Relaxed point defects in Sr2TiO4 (I4/mmm)

Each is one defect in a periodic cell, named by the atoms that it adds and removes. Nearby atoms may have rearranged, and its site needn't be the most stable one. Unless it was free, the lattice is the bulk crystal's, which may come from another functional.

La in place of one Ti atom (LaO36Sr18Ti8, charge +2, atomic moments summing to 0.9 μB), loosely relaxed in r2SCAN:
63
Lattice="-5.8329 -5.8329 -6.2925 -5.8329 5.8329 -6.2925 5.8329 -5.8329 -6.2925" pbc="T T T"
O -7.743 -3.912 -14.557
O -3.925 -3.908 -14.557
O -3.842 -7.746 -14.536
Sr -9.322 -1.997 -14.521
Sr -2.345 -1.995 -14.522
Sr -1.971 -5.85 -14.362
Sr -5.833 -1.977 -14.403
O -1.938 -7.745 -12.551
O -1.913 -3.71 -12.581
O -7.657 -1.939 -12.554
O -4.001 -1.935 -12.552
Ti -7.703 -0.021 -12.558
Ti -3.963 -0.02 -12.554
O 0.006 -9.703 -12.514
Ti 0.002 -7.864 -12.537
O -3.834 -5.802 -12.545
O -0.006 -5.754 -12.462
O -5.832 -3.935 -12.517
Ti -3.909 -3.919 -12.518
Ti -0.002 -3.947 -12.436
Sr -1.982 -5.894 -10.735
Sr -5.831 -1.938 -10.689
O -3.873 -7.774 -10.591
O -0.006 -7.764 -10.561
O -3.845 -3.878 -10.568
O -0.001 -3.518 -10.642
Sr -9.511 -1.954 -10.63
Sr -2.161 -1.959 -10.621
O -3.93 0.001 -10.552
O -7.73 -0.001 -10.549
O -0.021 -0.222 -10.447
O -5.835 -5.552 -8.494
O -1.855 -5.834 -8.282
O 1.843 -5.84 -8.286
O -5.833 1.915 -8.323
O -5.839 -1.879 -8.22
O -2.002 -1.919 -8.24
Sr -3.877 -3.879 -8.08
Sr 0.002 -3.861 -8.119
Sr 3.874 -3.876 -8.083
Sr -3.863 -0.019 -8.069
Sr 0.002 -0.012 -8.052
O -5.833 3.266 -7.723
La -5.838 5.396 -6.398
O -3.734 -5.802 -6.284
O 3.73 -5.772 -6.3
O -0.001 -5.698 -6.251
O -1.931 -3.857 -6.282
O 1.914 -3.852 -6.282
Ti -1.965 -1.978 -6.281
Ti 1.966 -1.979 -6.281
O -3.902 -1.899 -6.254
O -0.006 -1.88 -6.292
O -1.996 0.028 -6.252
O -3.92 2.118 -6.29
Ti -1.924 1.914 -6.228
Sr -3.888 -3.95 -4.473
Sr 3.895 -3.945 -4.474
Sr -0.004 -3.834 -4.509
Sr 0 -0.075 -4.514
Sr -3.853 -0.053 -4.443
O -1.969 -1.946 -4.299
O -1.99 1.961 -4.278

Ag in place of one Sr atom (AgO36Sr17Ti9, charge +1), loosely relaxed in r2SCAN:
63
Lattice="-5.8329 -5.8329 -6.2925 -5.8329 5.8329 -6.2925 5.8329 -5.8329 -6.2925" pbc="T T T"
O -5.833 -5.68 -16.521
Ag -5.832 -4.871 -14.674
O -3.858 -4.08 -14.635
Sr -1.974 -9.69 -14.433
Sr -1.957 -5.845 -14.415
Sr -1.966 -1.982 -14.426
Sr -5.833 -1.803 -14.409
O -5.834 -3.999 -12.836
Ti -3.912 -7.738 -12.655
O -1.927 -7.814 -12.562
O 0 -5.824 -12.581
O -1.961 -3.88 -12.563
O -7.743 -2.005 -12.632
O -3.922 -2.006 -12.633
O -5.834 -0.008 -12.586
O -3.819 -5.865 -12.529
Ti -3.846 -3.894 -12.481
Ti 0 -3.88 -12.54
O -0.002 -1.903 -12.492
O -9.759 -0.029 -12.547
O -1.91 -0.03 -12.546
Sr -1.956 -9.7 -10.809
Sr -1.937 -5.919 -10.737
Sr -5.832 -1.882 -10.733
Sr -9.792 -1.82 -10.679
Sr -1.875 -1.82 -10.675
O -0.001 -7.776 -10.584
O -7.628 -3.909 -10.628
O -4.047 -3.909 -10.628
O 0.005 -3.881 -10.594
O -7.781 -0.091 -10.605
O -3.886 -0.091 -10.606
O -1.97 -5.866 -8.27
O 1.971 -5.864 -8.27
O -2.068 -2.082 -8.257
O 2.067 -2.083 -8.257
O -5.833 -1.938 -8.276
O -1.973 1.752 -8.343
O -5.838 2.008 -8.234
Sr -3.856 -3.857 -8.142
Sr -0.003 -3.848 -8.124
Sr -3.876 -0.011 -8.124
Sr -3.866 3.852 -8.132
Ti -5.833 -5.819 -6.506
Ti -1.924 -1.905 -6.361
Ti -1.945 -5.805 -6.279
Ti 1.944 -5.806 -6.281
O -5.833 -3.927 -6.34
O -1.955 -3.934 -6.27
O 1.954 -3.934 -6.272
O -3.908 -1.982 -6.271
O -0.001 -2.022 -6.289
Ti -5.834 -1.931 -6.315
O -3.874 1.953 -6.279
O -2.015 -0.033 -6.239
Ti -1.988 1.939 -6.192
Sr -3.879 -3.868 -4.515
Sr -0.002 -0.086 -4.543
Sr 0 -3.84 -4.445
Sr -3.897 -0.085 -4.447
O -1.946 -1.987 -4.287
O 1.946 -1.984 -4.286
O -0.001 -0.061 -2.036

Ag in place of one Sr atom (AgO36Sr17Ti9, atomic moments summing to 0.9 μB), loosely relaxed in r2SCAN:
63
Lattice="-5.8329 -5.8329 -6.2925 -5.8329 5.8329 -6.2925 5.8329 -5.8329 -6.2925" pbc="T T T"
O -5.834 -5.813 -16.722
Ag -5.833 -5.082 -14.717
O -3.789 -3.895 -14.612
Sr -1.951 -9.711 -14.422
Sr -1.957 -5.815 -14.415
Sr -1.963 -1.972 -14.421
Sr -5.833 -1.884 -14.404
O -5.834 -4.018 -12.789
Ti -3.909 -7.737 -12.66
O -1.929 -7.819 -12.553
O -3.813 -5.862 -12.579
O -0.001 -5.832 -12.581
O -7.742 -1.986 -12.582
O -3.924 -1.987 -12.582
O -9.738 -0.034 -12.559
O -5.833 -0.016 -12.579
O -1.929 -0.034 -12.559
Ti -3.866 -3.889 -12.528
O -1.95 -3.886 -12.539
Ti 0 -3.877 -12.544
O -0.001 -1.929 -12.53
Sr -1.939 -5.897 -10.742
Sr -9.774 -1.852 -10.695
Sr -5.834 -1.911 -10.731
Sr -1.892 -1.851 -10.695
O -0.001 -7.777 -10.577
O -7.652 -3.933 -10.625
O -4.016 -3.933 -10.625
O 0 -3.883 -10.583
O -7.774 -0.055 -10.589
O -3.892 -0.055 -10.589
O -1.966 -5.861 -8.269
O 1.965 -5.86 -8.269
O -2.077 -2.092 -8.267
O 2.076 -2.093 -8.266
O -5.834 -1.948 -8.271
O -2.045 1.939 -8.32
O -5.835 1.973 -8.247
Sr -3.882 -3.878 -8.13
Sr -0.001 -3.877 -8.123
Sr -3.877 0.019 -8.123
Sr -3.871 3.861 -8.128
Ti -5.833 -5.819 -6.411
Ti -1.926 -1.904 -6.368
Ti -1.943 -5.81 -6.277
Ti 1.942 -5.81 -6.277
O -5.833 -3.918 -6.301
O -1.949 -3.928 -6.269
O 1.948 -3.928 -6.269
O -3.905 -1.986 -6.261
O -0.001 -2.015 -6.312
Ti -5.834 -1.931 -6.304
O -2.021 -0.029 -6.287
O -3.884 1.947 -6.248
Ti -1.968 1.944 -6.236
Sr -3.869 -3.867 -4.489
Sr 3.867 -3.867 -4.49
Sr 0 -3.829 -4.455
Sr -3.895 -0.063 -4.45
Sr -0.001 -0.063 -4.536
O -1.932 -1.951 -4.299
O 1.931 -1.951 -4.298
O -0.001 -0.026 -1.99

Ag in place of one Sr atom (AgO96Sr47Ti24, charge -1), relaxed in r2SCAN:
168
Lattice="-11.6657 7.7772 0 -11.6657 -7.7772 0 0 7.7772 12.585" pbc="T T T"
Sr -17.5 -1.948 1.82
Sr -13.612 -1.943 1.819
Sr -9.72 -1.943 1.819
Sr -5.832 -1.948 1.82
Sr -21.406 1.926 1.844
Sr -17.5 1.947 1.82
Sr -13.612 1.943 1.819
Sr -9.72 1.942 1.819
Sr -5.832 1.947 1.82
Sr -1.927 1.927 1.844
Sr -13.592 5.85 1.844
Sr -9.741 5.85 1.845
O -15.565 -3.877 1.975
O -11.667 -3.891 1.979
O -7.767 -3.877 1.975
O -19.446 -0.001 1.98
O -15.555 -0.001 1.978
O -11.666 0 1.974
O -7.777 -0.001 1.978
O -3.887 -0.001 1.98
O -15.565 3.876 1.975
O -11.666 3.89 1.979
O -7.767 3.876 1.975
O -11.666 7.776 1.965
O -13.609 -1.941 4.288
O -9.723 -1.94 4.288
O -17.496 1.938 4.291
O -13.609 1.939 4.288
O -9.723 1.939 4.288
O -5.837 1.938 4.291
O -21.278 2.052 4.29
O -2.053 2.051 4.29
O -13.72 5.723 4.291
O -9.612 5.721 4.291
O -17.502 5.837 4.291
O -5.83 5.837 4.291
Ag -11.68 7.787 4.274
Sr -15.552 7.775 4.45
Sr -7.78 7.776 4.45
Sr -11.667 -3.895 4.451
Sr -15.551 -0.001 4.461
Sr -11.666 -0.001 4.459
Sr -7.781 -0.001 4.461
Sr -19.437 3.895 4.459
Sr -15.561 3.88 4.459
Sr -11.666 3.894 4.451
Sr -7.771 3.88 4.459
Sr -3.895 3.895 4.459
Ti -13.593 5.849 6.222
O -11.666 5.801 6.25
Ti -9.739 5.851 6.22
O -13.636 7.776 6.243
O -9.695 7.776 6.243
Ti -13.594 9.701 6.222
Ti -9.739 9.702 6.22
O -11.666 9.75 6.248
Ti -13.611 -1.952 6.287
Ti -9.721 -1.952 6.287
O -11.666 -1.945 6.281
O -17.497 -0.001 6.286
O -13.608 -0.001 6.283
O -9.724 -0.001 6.284
O -5.836 -0.001 6.286
O -19.436 1.942 6.299
Ti -17.507 1.942 6.29
O -15.555 1.94 6.284
Ti -13.611 1.949 6.287
O -11.666 1.943 6.281
O -7.777 1.94 6.284
Ti -5.825 1.942 6.29
O -3.896 1.941 6.298
Ti -9.721 1.95 6.287
O -21.386 3.895 6.297
O -17.499 3.888 6.283
O -13.612 3.88 6.298
O -9.72 3.88 6.299
O -5.833 3.887 6.283
O -1.946 3.895 6.297
O -19.443 5.835 6.284
Ti -17.491 5.833 6.29
O -15.562 5.833 6.299
O -7.77 5.833 6.299
Ti -5.842 5.833 6.29
O -3.889 5.835 6.284
Sr -15.551 -0.001 8.108
Sr -11.666 -0.001 8.106
Sr -7.781 -0.001 8.108
Sr -19.456 3.874 8.1
Sr -15.543 3.9 8.1
Sr -11.665 3.908 8.097
Sr -7.79 3.901 8.1
Sr -3.877 3.875 8.1
Sr -15.533 7.776 8.099
Sr -11.665 7.776 8.052
Sr -7.8 7.776 8.099
Sr -11.666 11.644 8.096
O -17.487 1.944 8.281
O -13.609 1.933 8.281
O -9.723 1.933 8.281
O -5.845 1.944 8.281
O -21.389 5.842 8.281
O -17.512 5.831 8.281
O -13.599 5.847 8.256
O -9.734 5.847 8.256
O -5.82 5.831 8.281
O -1.943 5.842 8.281
O -13.599 9.706 8.255
O -9.734 9.706 8.255
O -11.666 -0.001 10.59
O -15.547 3.889 10.584
O -11.666 3.89 10.584
O -7.785 3.889 10.584
O -19.44 7.777 10.588
O -15.557 7.777 10.583
O -11.666 7.777 10.578
O -7.775 7.777 10.583
O -3.892 7.777 10.588
O -15.547 11.664 10.584
O -11.666 11.662 10.584
O -7.785 11.664 10.584
Sr -13.613 1.947 10.745
Sr -9.719 1.947 10.746
Sr -21.385 5.83 10.745
Sr -17.501 5.83 10.742
Sr -13.606 5.838 10.727
Sr -9.726 5.838 10.727
Sr -5.832 5.829 10.742
Sr -1.947 5.829 10.745
Sr -17.501 9.724 10.742
Sr -13.606 9.716 10.726
Sr -9.726 9.716 10.726
Sr -5.832 9.724 10.743
Ti -11.666 0 12.569
O -11.666 1.945 12.572
O -17.499 3.889 12.566
Ti -15.553 3.889 12.577
O -13.609 3.888 12.579
Ti -11.666 3.889 12.574
O -9.723 3.888 12.58
Ti -7.779 3.889 12.578
O -5.833 3.889 12.566
O -19.445 5.833 12.58
O -15.554 5.834 12.571
O -11.666 5.833 12.572
O -7.779 5.834 12.57
O -3.887 5.833 12.579
O -21.388 7.777 12.573
Ti -19.446 7.777 12.576
O -17.5 7.777 12.577
Ti -15.554 7.777 12.572
O -13.61 7.777 12.57
Ti -11.666 7.778 12.566
O -9.722 7.777 12.57
Ti -7.778 7.777 12.572
O -5.832 7.777 12.576
Ti -3.886 7.777 12.576
O -1.945 7.777 12.573
O -19.445 9.721 12.579
O -15.554 9.72 12.57
O -11.666 9.721 12.572
O -7.778 9.72 12.57
O -3.887 9.721 12.579
Ti -15.553 11.665 12.578
O -13.609 11.666 12.579
Ti -11.666 11.666 12.574
O -9.723 11.666 12.579
Ti -7.779 11.665 12.578
O -11.666 13.609 12.571

Mn in place of one Ti atom (MnO36Sr18Ti8, charge +1, atomic moments summing to 2 μB), loosely relaxed in r2SCAN:
63
Lattice="-5.8329 -5.8329 -6.2925 -5.8329 5.8329 -6.2925 5.8329 -5.8329 -6.2925" pbc="T T T"
O -3.902 -3.903 -14.571
Sr -1.956 -5.835 -14.42
Sr -5.838 -1.952 -14.418
Sr -9.728 -1.92 -14.401
Sr -1.937 -1.924 -14.403
O -1.938 -7.786 -12.587
O -3.883 -5.838 -12.586
O -5.834 -3.889 -12.585
Ti -3.884 -3.89 -12.586
O -1.941 -3.891 -12.585
O -7.777 -1.946 -12.585
O -3.887 -1.947 -12.587
O -9.761 -0.006 -12.586
O -5.831 -0.004 -12.585
Ti -3.882 -0.002 -12.586
Sr -1.956 -5.839 -10.752
Sr -5.833 -1.95 -10.753
Sr -9.729 -1.921 -10.77
Sr -1.941 -1.924 -10.768
O 0.007 -7.808 -10.611
O -7.763 -3.901 -10.6
O -3.902 -3.907 -10.6
O -0.005 -3.876 -10.61
O -7.771 -0.002 -10.601
O -3.889 -0.005 -10.601
O 0.002 -0.007 -10.644
O -1.938 -5.832 -8.278
O 1.943 -5.842 -8.278
O -5.829 -1.976 -8.268
O -1.926 -1.935 -8.278
O 1.934 -1.937 -8.278
O -1.933 1.929 -8.279
O -5.834 1.957 -8.269
Sr -3.891 -3.91 -8.111
Sr 0.006 -3.89 -8.127
Sr 3.893 -3.918 -8.11
Sr -3.873 0.002 -8.127
Sr 0.002 -0.001 -8.129
Mn -5.833 -5.829 -6.293
Ti -1.952 -5.833 -6.293
O 3.932 -5.827 -6.293
O -5.832 -3.942 -6.293
O -1.942 -3.892 -6.294
O 1.944 -3.894 -6.293
O -3.89 -1.951 -6.292
O 0.004 -1.95 -6.293
Ti -5.83 -1.949 -6.293
Ti -1.946 -1.947 -6.293
Ti 1.95 -1.95 -6.294
O -5.831 -0.005 -6.293
O -1.948 -0.002 -6.293
O -3.892 1.944 -6.294
Ti -1.948 1.946 -6.293
Ti -5.833 1.96 -6.294
O -5.833 3.933 -6.293
Sr -3.889 -3.914 -4.475
Sr 0.003 -3.888 -4.46
Sr 3.896 -3.914 -4.477
Sr -3.872 0.007 -4.459
Sr -0.001 -0.002 -4.458
O -1.929 -1.937 -4.308
O 1.934 -1.938 -4.308
O 0.003 -0.006 -1.944

Mn in place of one Ti atom (MnO36Sr18Ti8, charge -1, atomic moments summing to 3.9 μB), loosely relaxed in r2SCAN:
63
Lattice="-5.8329 -5.8329 -6.2925 -5.8329 5.8329 -6.2925 5.8329 -5.8329 -6.2925" pbc="T T T"
O -3.895 -7.766 -14.581
O -3.894 -3.903 -14.582
Sr -1.924 -5.835 -14.41
Sr -9.729 -1.914 -14.394
Sr -5.832 -1.935 -14.418
Sr -1.931 -1.916 -14.393
O -0.004 -9.711 -12.586
O -1.949 -7.775 -12.586
O -3.877 -5.836 -12.586
O -0.001 -5.836 -12.585
Ti -7.773 -3.89 -12.586
O -5.833 -3.921 -12.585
Ti -3.888 -3.889 -12.586
O -1.949 -3.895 -12.586
O -7.749 -1.964 -12.585
O -3.918 -1.964 -12.586
O -9.629 -0.001 -12.585
Ti -7.776 -0.004 -12.586
O -5.834 -0.004 -12.587
Ti -3.886 -0.002 -12.586
O -2.038 -0.005 -12.585
Sr -1.928 -5.837 -10.761
Sr -9.73 -1.918 -10.778
Sr -5.83 -1.93 -10.753
Sr -1.931 -1.916 -10.778
O 0.003 -7.78 -10.593
O -3.895 -3.904 -10.59
O 0.001 -3.893 -10.593
O -7.745 -0.004 -10.573
O -3.919 -0.002 -10.574
O 0.003 -0.003 -10.608
O -1.91 -5.835 -8.306
O 1.91 -5.837 -8.305
O -5.832 -1.95 -8.286
O -1.935 -1.935 -8.289
O -5.83 1.943 -8.286
O -1.938 1.93 -8.289
Sr -3.896 -3.922 -8.1
Sr 0.004 -3.906 -8.126
Sr 3.898 -3.923 -8.101
Sr -3.903 -0.005 -8.119
Sr 0.001 -0.002 -8.127
O -1.914 -3.875 -6.294
O 1.916 -3.876 -6.293
Ti -5.83 -1.971 -6.293
Ti -1.94 -1.95 -6.293
O -3.885 -1.943 -6.293
O 0 -1.918 -6.293
Ti 1.945 -1.949 -6.293
O -1.955 -0.003 -6.293
O -3.884 1.936 -6.294
Ti -5.829 1.966 -6.293
O -5.834 3.873 -6.293
Mn -5.83 5.83 -6.293
Sr -3.897 -3.922 -4.486
Sr 0.001 -3.909 -4.461
Sr 3.902 -3.92 -4.486
Sr -3.9 -0.002 -4.468
Sr 0.002 -0.003 -4.459
O -1.935 -1.936 -4.298
O 1.936 -1.937 -4.298
O -1.934 1.931 -4.297
O 0.002 -0.002 -1.979

Mn in place of one Ti atom (MnO36Sr18Ti8, charge +2, atomic moments summing to 1.2 μB), loosely relaxed in r2SCAN:
63
Lattice="-5.8329 -5.8329 -6.2925 -5.8329 5.8329 -6.2925 5.8329 -5.8329 -6.2925" pbc="T T T"
O -7.758 -3.904 -14.569
O -3.904 -3.91 -14.569
Sr -1.928 -9.726 -14.408
Sr -1.96 -5.835 -14.422
Sr -5.827 -1.967 -14.422
Sr -1.933 -1.94 -14.407
Mn 0.001 -11.661 -12.581
Ti -3.881 -7.783 -12.586
O -1.937 -7.783 -12.584
O -3.875 -5.837 -12.586
O -5.832 -3.877 -12.586
Ti -3.881 -3.885 -12.586
O -1.939 -3.894 -12.587
O -7.777 -1.939 -12.588
O -3.886 -1.94 -12.583
O -5.831 -0.005 -12.584
Sr -5.83 -5.831 -10.751
Sr -5.839 -1.969 -10.75
Sr -1.924 -1.943 -10.764
Sr -1.962 -5.827 -10.75
O -0.002 -7.826 -10.611
O -3.904 -3.904 -10.602
O 0.004 -3.87 -10.609
O -7.819 0 -10.613
O -3.842 -0.012 -10.613
O 0.002 -0.005 -10.635
O -1.981 -5.839 -8.268
O 1.988 -5.835 -8.267
O -5.826 -1.992 -8.268
O -1.932 -1.933 -8.276
O 1.931 -1.936 -8.276
O -5.835 1.965 -8.27
Sr -3.898 -3.9 -8.116
Sr -0.003 -3.871 -8.129
Sr -3.868 0.008 -8.129
Sr 0 -0.003 -8.128
Sr -3.904 3.893 -8.114
O -3.949 -5.832 -6.294
Ti -1.928 -5.833 -6.296
Ti 1.927 -5.833 -6.295
O 3.952 -5.832 -6.294
O -5.832 -3.947 -6.291
O -1.943 -3.9 -6.293
O 1.945 -3.901 -6.295
O -3.892 -1.95 -6.296
O 0.002 -1.963 -6.292
Ti -5.831 -1.93 -6.293
Ti -1.948 -1.949 -6.293
O -5.832 -0.007 -6.293
O -1.955 -0.003 -6.292
O -3.891 1.939 -6.291
Ti -1.95 1.949 -6.293
Ti -5.832 1.951 -6.293
O -5.832 3.936 -6.292
Sr -3.898 -3.891 -4.471
Sr 0.005 -3.873 -4.458
Sr 3.897 -3.898 -4.471
Sr -3.869 -0.004 -4.458
Sr -3.901 3.896 -4.472
O -1.924 -1.935 -4.31
O 1.933 -1.933 -4.31
O -1.931 1.925 -4.309
O 0 -0.007 -1.949

Mn in place of one Ti atom (MnO96Sr48Ti23, atomic moments summing to 2.9 μB), relaxed in r2SCAN:
168
Lattice="-11.6657 7.7772 0 -11.6657 -7.7772 0 0 7.7772 12.585" pbc="T T T"
Mn -11.666 -7.774 0.001
O -11.666 -5.875 0.001
Ti -15.552 -3.888 0
O -13.607 -3.894 0
Ti -11.666 -3.907 0
O -9.725 -3.894 0
Ti -7.78 -3.888 0
O -5.833 -3.887 0
O -11.666 -1.956 0
O -19.452 -1.94 0
O -15.554 -1.942 0
O -7.777 -1.942 0
O -3.879 -1.94 0
O -21.432 0.001 0
Ti -19.463 0.001 0
O -17.516 0.002 0
Ti -15.559 0.002 0
O -13.611 0.001 0
Ti -11.666 0.002 0
O -9.72 0.001 0
Ti -7.773 0.002 0
O -5.816 0.002 0
Ti -3.869 0.002 0
O -1.9 0.002 0
O -19.453 1.943 0
O -15.555 1.945 0
O -7.777 1.945 0
O -3.879 1.943 0
O -11.666 1.957 0
Ti -15.552 3.891 0
O -13.607 3.897 0
Ti -11.666 3.912 -0.001
O -9.724 3.897 0
Ti -7.78 3.891 0
O -5.833 3.89 0
O -11.666 5.876 -0.001
Sr -17.504 -1.943 1.826
Sr -13.61 -1.947 1.827
Sr -9.722 -1.947 1.827
Sr -5.827 -1.943 1.826
Sr -21.405 1.928 1.82
Sr -17.504 1.946 1.826
Sr -13.609 1.95 1.826
Sr -9.722 1.95 1.826
Sr -5.828 1.946 1.826
Sr -1.927 1.928 1.82
Sr -13.593 5.853 1.819
Sr -9.739 5.853 1.819
O -15.556 -3.886 1.987
O -11.666 -3.898 1.986
O -7.777 -3.886 1.987
O -19.455 0.002 1.985
O -15.561 0.001 1.987
O -11.666 0 1.985
O -7.77 0.001 1.987
O -3.877 0.002 1.985
O -15.555 3.889 1.987
O -11.666 3.9 1.986
O -7.777 3.888 1.987
O -11.666 7.78 1.952
O -13.608 -1.942 4.301
O -9.723 -1.942 4.301
O -21.394 1.939 4.302
O -17.498 1.945 4.302
O -13.608 1.944 4.302
O -9.724 1.944 4.302
O -5.833 1.945 4.302
O -1.938 1.939 4.302
O -17.499 5.835 4.302
O -13.603 5.841 4.302
O -9.729 5.841 4.302
O -5.833 5.835 4.302
Sr -11.666 -3.89 4.462
Sr -15.554 0.001 4.462
Sr -11.666 0.001 4.461
Sr -7.778 0.001 4.462
Sr -19.445 3.889 4.46
Sr -15.552 3.891 4.46
Sr -11.666 3.891 4.462
Sr -7.779 3.891 4.46
Sr -3.887 3.889 4.46
Sr -15.551 7.778 4.462
Sr -11.666 7.779 4.454
Sr -7.78 7.778 4.462
Ti -13.61 -1.942 6.292
O -11.666 -1.942 6.292
Ti -9.722 -1.942 6.292
O -13.609 0.001 6.292
O -9.723 0.001 6.292
O -5.833 0.001 6.292
O -19.443 1.945 6.291
Ti -17.499 1.946 6.292
O -15.554 1.945 6.294
Ti -13.61 1.945 6.293
O -11.666 1.944 6.292
Ti -9.722 1.945 6.293
O -7.778 1.945 6.294
Ti -5.833 1.946 6.292
O -3.888 1.945 6.291
O -21.388 3.89 6.292
O -17.499 3.89 6.292
O -13.61 3.89 6.293
O -9.722 3.89 6.293
O -5.833 3.89 6.292
O -1.944 3.89 6.292
O -19.443 5.834 6.294
Ti -17.499 5.833 6.292
O -15.554 5.834 6.291
Ti -13.61 5.835 6.292
O -11.666 5.836 6.293
Ti -9.722 5.835 6.292
O -7.778 5.834 6.291
Ti -5.833 5.833 6.292
O -3.888 5.834 6.294
O -13.609 7.778 6.293
O -9.723 7.779 6.293
O -5.833 7.779 6.292
Ti -13.61 9.722 6.292
O -11.666 9.721 6.293
Ti -9.722 9.722 6.292
Sr -15.552 0.001 8.123
Sr -11.666 0.001 8.131
Sr -7.78 0.001 8.123
Sr -19.445 3.891 8.124
Sr -15.552 3.889 8.125
Sr -11.666 3.889 8.123
Sr -7.78 3.889 8.125
Sr -3.887 3.891 8.124
Sr -15.554 7.779 8.123
Sr -11.666 7.779 8.124
Sr -7.778 7.779 8.123
Sr -11.666 11.669 8.123
O -17.499 1.945 8.283
O -13.603 1.939 8.283
O -9.729 1.939 8.283
O -5.833 1.945 8.283
O -21.394 5.841 8.283
O -17.499 5.835 8.283
O -13.608 5.836 8.283
O -9.724 5.836 8.283
O -5.833 5.835 8.283
O -1.938 5.841 8.283
O -13.608 9.722 8.283
O -9.724 9.722 8.283
O -11.666 0.001 10.634
O -15.555 3.892 10.598
O -11.666 3.878 10.6
O -7.777 3.892 10.598
O -19.455 7.778 10.6
O -15.561 7.779 10.598
O -11.666 7.778 10.599
O -7.77 7.779 10.598
O -3.877 7.779 10.6
O -15.555 11.666 10.597
O -11.666 11.677 10.598
O -7.776 11.666 10.597
Sr -13.592 1.927 10.766
Sr -9.74 1.927 10.766
Sr -17.504 5.834 10.759
Sr -13.61 5.831 10.758
Sr -9.722 5.83 10.758
Sr -5.828 5.834 10.759
Sr -21.405 5.853 10.765
Sr -1.927 5.853 10.765
Sr -17.504 9.723 10.758
Sr -13.609 9.727 10.758
Sr -9.722 9.727 10.758
Sr -5.828 9.723 10.758
